Relaxed structures from a DFT study of these cases:
- Si on In's site with added H near the interface of amorphous HfO2 on amorphous In3GaZn2O8
- Si on In's site near the interface of amorphous HfO2 on amorphous In3GaZn2O8

They can include metastable forms and reference structures, such as a clean host or a free molecule. Learned potentials proposed many of the starting structures, and made any amorphous part.

A periodic cell (Ga10HHf40In29O160SiZn20, charge +2), relaxed in r2SCAN:
261
Lattice="11 0 0 0 11 0 0 0 26.6804" pbc="T T T"
O 4.358 5.755 0.342
In 1.725 9.267 0.257
O 5.056 0.038 0.516
Ga 0.851 4.099 0.747
O 3.474 8.279 0.735
In 9.637 1.857 0.943
O 10.521 5.414 0.915
Zn 5.032 1.905 1.072
O 0.403 7.812 1.138
O 7.006 5.329 1.422
Zn 6.912 7.414 1.424
O 7.411 9.661 1.472
O 8.859 7.36 1.628
In 9.614 9.419 1.772
O 0.588 2.638 1.927
O 0.7 10.25 1.892
In 1.891 0.985 1.96
O 1.952 5.073 1.985
In 4.863 9.53 1.952
In 3.658 6.534 2.117
Zn 7.203 0.459 2.176
In 8.883 5.263 2.32
O 3.565 2.196 2.433
Zn 5.898 4.148 2.415
Ga 0.732 6.467 2.404
O 9.225 0.432 2.456
O 6.42 2.31 2.463
O 9.153 3.215 2.783
O 5.391 7.638 2.772
O 3.13 10.444 2.931
Zn 3.017 3.834 3.308
O 2.105 7.355 3.314
O 4.604 5.042 3.474
O 5.786 10.754 3.515
O 10.515 5.899 3.663
In 1.53 9.275 3.666
Zn 4.233 0.886 3.831
Zn 7.723 2.434 3.908
O 10.262 9.123 3.872
In 10.998 3.432 3.994
O 7.894 5.64 4.234
O 0.689 1.325 4.279
In 9.951 0.166 4.473
In 5.778 6.585 4.647
In 9.236 7.399 4.589
O 1.856 4.004 4.818
O 8.008 0.715 4.905
O 7.288 8.094 4.944
In 6.643 9.969 5.265
O 3.511 1.409 5.502
O 7.046 3.113 5.637
O 9.811 3.689 5.687
O 3.837 6.941 5.654
O 1.877 9.42 5.726
Ga 8.109 4.655 5.825
In 1.538 1.137 6.222
In 2.594 5.326 6.23
O 6.285 5.477 6.349
O 4.766 9.768 6.335
Ga 3.37 8.527 6.447
O 10.621 0.059 6.507
O 10.034 7.859 6.461
Zn 5.469 3.606 6.777
Ga 4.278 0.475 6.896
In 7.654 1.471 6.882
Zn 0.321 9.215 6.912
O 7.482 10.409 7.154
O 5.593 1.625 7.46
O 3.827 4.258 7.5
O 8.759 5.317 7.475
In 10.573 3.96 7.707
O 1.107 5.461 7.655
Ga 9.231 7.056 7.847
O 2.765 0.325 7.926
O 0.827 2.217 7.933
O 9.032 2.328 8.123
Zn 6.536 6.031 8.129
O 2.855 8.074 8.17
In 10.309 0.58 8.567
O 7.61 7.645 8.608
O 0.525 9.763 8.811
O 6.317 4.178 8.918
Zn 1.468 6.859 8.955
In 7.052 9.842 9.047
O 10.402 7.002 9.26
Zn 2.116 1.838 9.358
Zn 5.414 1.278 9.458
In 4.301 4.357 9.504
In 2.673 9.718 9.459
O 4.939 10.346 9.65
O 9.092 10.021 9.736
O 7.278 1.115 9.774
In 7.997 3.318 9.787
O 10.001 4.212 9.822
O 3.966 2.382 9.908
O 5.455 6.713 9.874
Ga 10.567 8.83 10.247
O 10.453 1.173 10.546
O 3.14 5.901 10.519
O 1.323 8.03 10.639
In 7.395 7.302 10.717
O 2.372 0.278 10.817
Ga 9.862 5.868 10.767
Si 4.279 7.01 10.93
O 1.637 2.975 11.07
O 7.975 5.371 11.213
O 6.807 9.195 11.152
In 8.57 0.527 11.322
O 3.874 8.505 11.318
O 9.353 7.672 11.364
In 10.606 2.999 11.641
Ga 5.187 10.008 11.557
O 8.464 2.712 11.789
Zn 0.786 0.331 11.922
In 3.533 1.784 11.949
In 2.033 4.739 12.109
O 10.926 5.228 12.15
O 10.864 9.646 12.113
O 5.422 0.809 12.24
O 3.975 3.868 12.177
H 6.011 6.074 12.182
O 5.148 6.478 12.412
In 1.351 8.172 12.736
Zn 8.032 4.251 12.941
O 8.135 10.669 13.143
O 10.759 1.466 13.162
In 9.192 8.773 13.173
O 2.348 6.383 13.413
Ga 4.706 4.823 13.474
O 5.117 9.738 13.53
O 2.544 0.906 13.573
O 6.362 4.216 13.848
O 1.18 3.805 13.924
O 10.7 7.472 13.921
O 7.688 7.557 13.929
Zn 5.93 8.095 14.118
Hf 6.288 0.382 14.242
O 9.251 4.572 14.401
Hf 0.059 5.557 14.404
Zn 3.338 10.305 14.386
O 2.25 8.707 14.594
Zn 9.671 0.672 14.691
Hf 1.117 1.938 14.739
O 5.228 1.937 15.096
O 4.234 5.234 15.154
Hf 3.065 6.97 15.423
O 0.38 10.877 15.369
O 7.954 0.461 15.468
Zn 8.298 6.704 15.549
O 10.38 2.364 15.703
O 4.876 7.904 15.678
Hf 5.864 3.89 15.869
O 1.487 5.796 15.938
O 5.631 10.627 16.024
O 2.44 2.375 16.218
O 10.01 5.956 16.247
O 2.993 10.731 16.291
O 7.507 2.837 16.431
Hf 9.289 3.886 16.447
O 6.949 5.484 16.395
Hf 1.273 9.731 16.721
Hf 4.273 1.189 16.83
O 7.644 7.971 17
Hf 5.79 8.919 17.216
O 2.424 7.849 17.261
Hf 7.813 0.977 17.396
O 4.627 3.395 17.357
O 10.751 8.285 17.397
O 0.121 4.101 17.612
Hf 0.616 6.42 17.703
O 9.478 10.71 17.691
Hf 2.013 3.33 17.915
O 8.636 4.676 18.22
O 5.915 1.256 18.254
O 9.241 2.103 18.303
Hf 7.081 6.025 18.37
O 5.288 7.383 18.431
Hf 9.01 8.829 18.352
O 4.469 9.905 18.509
O 7.191 10.043 18.483
O 1.251 10.673 18.494
O 3.34 1.859 18.657
O 2.175 5.179 18.746
O 0.892 2.149 19.147
Hf 10.472 0.579 19.277
O 5.983 4.788 19.321
Hf 5.218 2.981 19.443
Hf 3.603 8.162 19.416
Hf 10.052 3.7 19.47
O 10.672 5.88 19.527
O 8.331 7.213 19.496
O 1.491 7.725 19.747
O 9.996 9.495 20.015
Hf 5.881 10.704 20.034
Hf 2.486 0.685 20.104
O 6.83 2.402 20.465
O 4.51 1.049 20.712
O 9.814 1.965 20.745
O 8.694 4.527 20.741
Hf 1.53 5.787 20.669
O 3.629 6.58 20.672
O 2.708 9.721 20.744
O 5.064 9.04 20.899
O 0.627 0.194 21.03
O 4.301 3.695 21.142
O 0.481 4.01 21.063
Hf 9.29 6.368 21.168
Hf 0.694 9.081 21.207
O 7.328 10.651 21.359
O 2.298 1.941 21.719
O 0.105 6.995 21.893
Hf 7.477 3.457 21.968
Hf 0.317 2.158 22.106
O 8.015 7.634 22.092
Hf 4.411 5.499 22.234
O 6.426 5.196 22.387
O 2.267 5.646 22.556
Hf 3.899 9.142 22.609
Hf 4.146 2.158 22.659
Hf 8.205 9.546 22.667
O 1.961 8.575 22.833
O 10.218 9.41 22.805
O 4.201 0.041 23.11
O 8.881 5.412 23.097
O 6.188 2.356 23.243
O 8.884 2.638 23.281
O 4.808 7.379 23.277
O 4.038 4.058 23.631
O 0.607 0.685 23.733
O 0.438 3.266 23.827
Hf 7.265 6.599 23.808
Hf 1.355 6.876 23.843
O 7.277 8.662 24.268
O 8.613 10.941 24.257
Hf 9.726 4.22 24.546
O 3.212 1.842 24.556
Hf 7.518 1.724 24.69
Hf 10.507 10.264 24.695
O 6.133 0.199 24.925
O 10.935 5.92 24.92
O 3.74 9.209 24.862
O 5.756 5.802 24.996
O 2.807 6.312 25.069
O 0.583 8.514 25.246
Hf 4.128 0.132 25.261
Hf 1.18 1.907 25.276
O 8.062 3.517 25.515
O 8.401 6.284 25.512
Hf 3.869 4.331 25.603
Hf 4.491 7.392 25.598
Hf 7.284 9.897 26.068
O 10.842 0.585 26.205
O 10.614 3.147 26.207
O 9.29 9.161 26.222
O 5.309 3.158 26.336
O 2.189 3.509 26.299
Zn 6.773 4.709 26.299
Hf 10.038 7.124 26.36
O 2.385 0.328 26.509
O 6.04 8.305 26.56
O 7.924 0.97 26.656

A periodic cell (Ga10HHf40In29O160SiZn20, charge +2), relaxed in r2SCAN:
261
Lattice="11 0 0 0 11 0 0 0 26.6804" pbc="T T T"
O 4.341 5.763 0.342
In 1.714 9.269 0.257
O 5.043 0.04 0.522
Ga 0.845 4.096 0.748
O 3.467 8.286 0.736
In 9.635 1.851 0.946
O 10.515 5.412 0.921
Zn 5.031 1.902 1.088
O 0.391 7.814 1.136
O 7.005 5.323 1.426
Zn 6.9 7.41 1.426
O 7.404 9.668 1.475
O 8.848 7.356 1.617
In 9.607 9.409 1.78
O 0.58 2.633 1.925
O 0.694 10.251 1.898
In 1.893 0.985 1.965
O 1.943 5.067 1.998
In 4.858 9.534 1.962
In 3.653 6.536 2.123
Zn 7.203 0.457 2.21
In 8.878 5.266 2.339
Zn 5.894 4.145 2.418
Ga 0.725 6.469 2.404
O 9.222 0.426 2.46
O 3.564 2.196 2.456
O 6.422 2.307 2.485
O 9.153 3.217 2.804
O 5.386 7.638 2.776
O 3.126 10.447 2.945
Zn 3.019 3.841 3.328
O 2.1 7.36 3.31
O 4.606 5.047 3.48
O 5.782 10.75 3.535
O 10.508 5.916 3.671
In 1.524 9.276 3.671
Zn 4.23 0.884 3.855
Zn 7.713 2.462 3.944
O 10.255 9.12 3.89
In 0.008 3.439 4.006
O 0.693 1.328 4.279
O 7.889 5.639 4.262
In 9.948 0.174 4.473
In 9.228 7.4 4.625
In 5.778 6.583 4.663
O 1.87 4.004 4.85
O 8.006 0.727 4.92
O 7.279 8.102 4.944
In 6.643 9.974 5.289
O 3.526 1.379 5.544
O 7.055 3.129 5.691
O 9.825 3.716 5.696
O 3.838 6.939 5.668
O 1.861 9.416 5.737
Ga 8.113 4.672 5.87
In 1.553 1.11 6.215
In 2.629 5.308 6.28
O 6.302 5.515 6.397
O 4.77 9.754 6.367
O 10.63 0.056 6.504
O 9.959 7.868 6.522
Ga 3.36 8.524 6.458
In 7.669 1.465 6.908
Zn 5.507 3.632 6.901
Zn 0.292 9.194 6.913
Ga 4.296 0.459 6.953
O 7.511 10.395 7.176
O 5.613 1.621 7.483
O 8.775 5.302 7.525
O 3.862 4.316 7.609
In 10.611 3.967 7.702
O 1.114 5.477 7.666
O 0.875 2.217 7.926
Ga 9.183 7.046 7.921
O 2.764 0.29 7.958
O 9.079 2.33 8.114
Zn 6.46 6.089 8.182
O 2.811 8.073 8.172
In 10.346 0.606 8.554
O 7.598 7.615 8.782
O 0.457 9.751 8.821
O 6.334 4.202 8.965
Zn 1.478 6.832 9.008
In 7.086 9.764 9.06
Zn 2.187 1.832 9.332
O 10.403 7.013 9.296
Zn 5.509 1.308 9.492
In 2.579 9.69 9.465
In 4.331 4.388 9.639
O 5.072 10.355 9.608
O 7.362 1.193 9.814
In 8.057 3.35 9.786
O 10.097 4.2 9.823
O 9.052 10.039 9.821
O 4.011 2.367 9.89
O 5.388 6.734 9.886
Ga 10.496 8.816 10.279
O 10.601 1.174 10.53
O 3.075 5.996 10.552
O 1.254 8.065 10.683
Ga 9.89 5.87 10.771
O 2.471 0.24 10.858
Si 4.247 7.077 10.996
In 7.232 7.104 10.975
O 1.747 2.997 11.11
O 8.073 5.258 11.187
O 3.782 8.61 11.217
In 8.717 0.612 11.333
O 6.653 9.096 11.298
O 9.249 7.66 11.395
Ga 5.006 10.089 11.515
In 10.712 3.02 11.637
O 8.59 2.7 11.795
In 3.56 1.886 11.948
Zn 0.865 0.31 11.95
O 4.111 4.004 12.048
H 7.245 9.634 11.986
In 2.108 4.788 12.149
O 5.395 0.838 12.206
O 10.971 5.25 12.154
O 10.813 9.675 12.16
O 5.103 6.719 12.411
In 1.324 8.21 12.769
Zn 8.138 4.217 12.936
O 7.913 10.468 12.891
O 10.77 1.439 13.162
In 9.212 8.727 13.235
Ga 4.989 5.038 13.253
O 2.562 0.943 13.545
O 2.226 6.404 13.479
O 5.059 9.78 13.524
O 6.45 4.13 13.766
O 1.218 3.803 13.903
O 7.637 7.549 13.902
O 10.702 7.486 13.984
Zn 5.812 8.03 13.968
Hf 6.263 0.382 14.198
O 9.306 4.574 14.402
Hf 0.11 5.564 14.425
Zn 3.315 10.332 14.382
O 2.262 8.71 14.615
Hf 1.17 1.959 14.73
Zn 9.783 0.699 14.781
O 5.187 1.92 15.041
O 4.325 5.272 14.958
O 8.016 0.422 15.289
Hf 3.094 6.938 15.397
O 0.467 10.883 15.365
Zn 8.283 6.682 15.512
O 4.878 7.93 15.638
O 10.434 2.378 15.713
Hf 5.842 3.88 15.759
O 1.534 5.748 15.975
O 5.75 10.689 16.065
O 2.465 2.389 16.215
O 7.505 2.786 16.322
O 10.021 5.954 16.255
O 3.054 10.73 16.292
Hf 9.269 3.876 16.432
O 6.963 5.435 16.354
Hf 1.327 9.703 16.717
Hf 4.305 1.21 16.833
O 7.64 7.944 16.97
Hf 5.79 8.906 17.182
Hf 7.79 0.925 17.287
O 4.689 3.389 17.312
O 2.457 7.837 17.257
O 10.776 8.283 17.377
O 0.092 4.088 17.62
O 9.47 10.687 17.61
Hf 0.618 6.413 17.712
Hf 1.976 3.322 17.912
O 8.602 4.636 18.204
O 5.941 1.259 18.255
O 9.187 2.059 18.265
Hf 7.065 6.009 18.336
Hf 9.01 8.809 18.312
O 5.288 7.37 18.399
O 4.481 9.89 18.491
O 7.2 10.022 18.458
O 1.258 10.659 18.474
O 3.345 1.885 18.651
O 2.167 5.154 18.752
O 0.871 2.118 19.118
Hf 10.449 0.554 19.237
O 5.965 4.809 19.328
Hf 5.228 2.991 19.434
Hf 3.603 8.146 19.398
Hf 10.014 3.67 19.456
O 10.655 5.865 19.514
O 8.322 7.193 19.463
O 1.478 7.705 19.722
O 9.99 9.491 19.969
Hf 5.883 10.694 20.009
Hf 2.48 0.678 20.083
O 6.816 2.422 20.48
O 4.505 1.031 20.696
O 9.802 1.936 20.712
O 8.68 4.515 20.731
Hf 1.51 5.769 20.666
O 3.614 6.572 20.663
O 2.698 9.709 20.72
O 5.058 9.031 20.884
O 0.616 0.18 21
O 0.461 3.986 21.041
O 4.291 3.687 21.136
Hf 9.271 6.359 21.149
Hf 0.686 9.072 21.186
O 7.323 10.641 21.342
O 2.286 1.925 21.703
O 0.088 6.986 21.876
Hf 7.463 3.469 21.985
Hf 0.3 2.136 22.088
O 8.005 7.628 22.079
Hf 4.394 5.492 22.228
O 6.407 5.2 22.388
Hf 4.138 2.148 22.648
O 2.247 5.635 22.55
Hf 3.892 9.136 22.593
Hf 8.193 9.54 22.658
O 1.95 8.568 22.812
O 10.207 9.408 22.783
O 4.198 0.033 23.104
O 8.861 5.396 23.085
O 6.177 2.351 23.247
O 8.883 2.624 23.268
O 4.792 7.376 23.27
O 4.028 4.051 23.629
O 0.6 0.675 23.719
O 0.428 3.252 23.811
Hf 7.252 6.598 23.805
Hf 1.345 6.875 23.838
O 8.606 10.932 24.248
O 7.266 8.657 24.262
O 3.202 1.831 24.546
Hf 9.722 4.212 24.534
Hf 7.516 1.714 24.684
Hf 10.5 10.257 24.683
O 6.127 0.195 24.929
O 10.924 5.915 24.911
O 3.726 9.207 24.857
O 5.745 5.803 24.999
O 2.797 6.313 25.062
O 0.577 8.51 25.239
Hf 4.12 0.127 25.26
Hf 1.171 1.904 25.266
O 8.047 3.519 25.491
O 8.392 6.284 25.505
Hf 3.862 4.333 25.603
Hf 4.48 7.396 25.6
Hf 7.281 9.895 26.071
O 10.835 0.578 26.191
O 10.605 3.144 26.202
O 9.283 9.157 26.219
O 2.179 3.509 26.291
Zn 6.77 4.707 26.3
O 5.294 3.167 26.359
Hf 10.026 7.118 26.358
O 2.378 0.329 26.51
O 7.926 0.973 26.648
O 6.035 8.305 26.559

A periodic cell (Ga10HHf40In29O160SiZn20, charge +2), relaxed in HSE06:
261
Lattice="11 0 0 0 11 0 0 0 26.6804" pbc="T T T"
O 4.35 5.783 0.33
In 1.729 9.241 0.266
O 5.061 0.032 0.537
O 3.488 8.288 0.731
Ga 0.844 4.073 0.76
O 10.534 5.401 0.936
In 9.665 1.814 0.96
Zn 5.077 1.891 1.092
O 0.417 7.795 1.135
O 7.046 5.31 1.433
Zn 6.923 7.398 1.409
O 7.447 9.658 1.468
O 8.875 7.352 1.575
In 9.624 9.394 1.801
In 1.929 0.944 1.906
O 0.615 2.588 1.924
O 0.715 10.221 1.914
O 1.954 5.055 1.99
In 4.87 9.518 1.956
In 3.678 6.529 2.111
Zn 7.229 0.423 2.233
O 3.574 2.159 2.421
Zn 5.941 4.123 2.417
In 8.912 5.279 2.354
Ga 0.748 6.459 2.404
O 9.246 0.409 2.495
O 6.444 2.277 2.526
O 9.184 3.218 2.802
O 5.407 7.63 2.768
O 3.135 10.42 2.934
Zn 3.034 3.818 3.264
O 2.136 7.352 3.282
O 4.623 5.033 3.443
O 5.804 10.706 3.545
O 10.525 5.958 3.678
In 1.55 9.25 3.683
Zn 4.255 0.864 3.81
O 10.273 9.094 3.908
Zn 7.773 2.404 3.966
In 0.014 3.391 3.994
O 0.638 1.318 4.334
O 7.932 5.644 4.251
In 9.966 0.108 4.53
In 5.811 6.563 4.626
In 9.281 7.385 4.718
O 1.891 3.934 4.801
O 8.045 0.661 4.978
O 7.312 8.071 4.962
In 6.657 9.931 5.301
O 3.515 1.369 5.481
O 7.108 3.069 5.7
O 9.842 3.729 5.668
O 3.875 6.88 5.677
O 1.871 9.285 5.742
Ga 8.125 4.64 5.833
In 1.563 1.199 6.21
In 2.672 5.225 6.208
O 6.302 5.427 6.299
O 4.753 9.729 6.316
Ga 3.387 8.463 6.448
O 10.728 0.003 6.571
O 9.986 7.925 6.607
Ga 4.299 0.443 6.86
Zn 5.506 3.589 6.893
In 7.642 1.419 6.963
Zn 0.398 9.177 7.039
O 7.406 10.365 7.216
O 5.582 1.594 7.451
O 8.799 5.37 7.468
O 1.067 5.479 7.461
O 3.839 4.279 7.615
In 10.588 3.973 7.658
O 2.783 0.335 7.889
O 0.882 2.264 7.905
Ga 9.252 7.074 8.011
O 9.105 2.315 8.074
Zn 6.575 6.006 8.056
O 2.889 8.101 8.216
In 10.363 0.577 8.548
Zn 1.511 6.758 8.8
O 7.588 7.549 8.78
O 6.392 4.124 8.863
O 0.612 9.678 9.028
In 7.095 9.694 9.109
Zn 2.188 1.926 9.302
H 4.484 7.089 9.391
O 10.565 7.095 9.372
In 2.807 9.846 9.421
Zn 5.469 1.272 9.471
In 4.429 4.413 9.628
O 5.182 6.434 9.551
O 5.03 10.331 9.644
O 7.335 1.213 9.74
In 8.079 3.345 9.732
O 9.096 10.086 9.657
O 10.064 4.296 9.769
O 4.014 2.41 9.876
Ga 10.451 8.875 10.378
O 10.503 1.28 10.459
O 2.469 6.357 10.532
O 2.362 0.393 10.765
Ga 9.783 5.939 10.79
In 6.862 7 10.898
O 1.705 3.049 11.134
O 7.989 5.281 11.135
O 3.685 8.714 11.245
O 6.746 9.061 11.217
In 8.633 0.626 11.27
O 9.123 7.677 11.268
In 10.653 3.095 11.555
Si 2.587 7.592 11.637
O 1.157 8.358 11.608
Ga 5.147 10.003 11.588
O 8.58 2.735 11.727
Zn 0.745 0.421 11.768
In 3.539 1.893 11.9
O 4.083 4.209 11.864
In 2.065 4.865 12.063
O 10.89 5.279 12.147
O 10.307 9.975 12.086
O 5.317 0.836 12.19
O 5.623 6.724 12.552
Zn 7.994 4.179 12.886
In 8.559 8.871 12.86
O 7.83 10.862 12.971
O 10.865 1.548 13.141
O 2.715 6.746 13.059
Ga 5.008 5.143 13.165
O 2.56 1.046 13.574
In 0.54 9.046 13.574
O 5.045 9.811 13.565
O 6.323 4.013 13.734
O 1.287 4.069 13.889
O 10.276 7.495 13.902
Zn 5.705 7.991 13.997
Hf 6.256 0.417 14.217
Hf 10.843 5.655 14.325
O 9.221 4.471 14.366
O 7.553 8.086 14.374
Zn 3.333 10.416 14.402
Hf 1.21 2.244 14.597
O 2.248 8.766 14.695
Zn 9.78 0.699 14.754
O 4.263 5.306 14.878
O 5.152 1.942 15.079
O 0.214 10.383 15.194
Hf 3.093 7.003 15.322
O 8 0.475 15.393
Zn 8.27 6.851 15.599
O 10.505 2.339 15.667
Hf 5.79 3.927 15.74
O 1.375 6.004 15.711
O 4.806 7.97 15.713
O 5.692 10.713 16.101
O 2.424 2.443 16.198
O 9.917 5.924 16.221
O 6.906 5.491 16.338
O 2.937 10.811 16.295
O 7.458 2.838 16.36
Hf 9.252 3.833 16.428
Hf 4.288 1.232 16.837
Hf 1.332 9.634 16.787
O 7.606 7.928 17.148
O 2.386 7.842 17.233
Hf 5.787 8.937 17.21
Hf 7.776 0.955 17.323
O 4.628 3.404 17.305
O 10.728 8.247 17.442
O 0.129 4.131 17.548
Hf 0.575 6.374 17.623
O 9.459 10.709 17.683
Hf 2.01 3.328 17.916
O 9.242 2.123 18.198
O 8.627 4.671 18.174
O 5.916 1.285 18.276
Hf 7.08 6.031 18.332
O 5.275 7.403 18.433
Hf 9 8.834 18.399
O 4.47 9.91 18.516
O 7.189 10.07 18.493
O 1.242 10.666 18.502
O 3.339 1.896 18.668
O 2.148 5.213 18.665
O 0.873 2.156 19.111
Hf 10.461 0.59 19.25
O 5.964 4.811 19.29
Hf 5.233 3.009 19.437
Hf 10.043 3.708 19.431
O 10.679 5.891 19.493
O 8.331 7.191 19.521
Hf 3.65 8.171 19.468
O 1.536 7.763 19.794
O 9.992 9.522 20.032
Hf 5.875 10.721 20.031
Hf 2.479 0.707 20.114
O 6.817 2.431 20.488
Hf 1.533 5.813 20.635
O 3.637 6.535 20.649
O 4.498 1.051 20.719
O 9.806 1.982 20.689
O 8.693 4.518 20.706
O 2.709 9.765 20.782
O 5.047 9.036 20.905
O 0.615 0.225 21.013
O 0.476 4.018 21.021
O 4.312 3.694 21.151
Hf 9.299 6.35 21.155
Hf 0.705 9.102 21.217
O 7.301 10.621 21.374
O 2.289 1.954 21.728
O 0.113 6.994 21.873
Hf 7.488 3.481 21.984
Hf 0.297 2.175 22.087
O 8.052 7.619 22.112
Hf 4.401 5.498 22.242
O 6.421 5.208 22.391
O 2.259 5.646 22.53
Hf 3.895 9.162 22.631
Hf 4.154 2.164 22.661
Hf 8.214 9.533 22.671
O 1.963 8.576 22.84
O 10.23 9.407 22.812
O 4.218 0.057 23.13
O 8.871 5.364 23.07
O 6.203 2.36 23.252
O 8.906 2.623 23.267
O 4.792 7.385 23.27
O 4.042 4.055 23.641
O 0.593 0.696 23.722
O 0.432 3.268 23.821
Hf 7.281 6.586 23.805
Hf 1.359 6.868 23.829
O 7.292 8.649 24.271
O 8.626 10.919 24.258
O 3.218 1.839 24.572
Hf 9.723 4.227 24.556
Hf 7.546 1.709 24.675
Hf 10.525 10.257 24.698
O 6.152 0.205 24.95
O 10.948 5.917 24.917
O 3.76 9.218 24.856
O 5.769 5.818 25.002
O 2.823 6.313 25.047
Hf 4.144 0.135 25.273
Hf 1.177 1.917 25.255
O 0.602 8.511 25.252
O 8.044 3.513 25.477
O 8.438 6.244 25.484
Hf 3.857 4.347 25.61
Hf 4.503 7.401 25.593
Hf 7.315 9.895 26.072
O 10.869 0.58 26.202
O 10.602 3.133 26.216
O 9.316 9.155 26.221
O 2.174 3.518 26.288
Zn 6.777 4.701 26.304
O 5.283 3.206 26.409
Hf 10.047 7.12 26.367
O 2.394 0.293 26.51
O 7.964 0.971 26.646
O 6.053 8.315 26.561
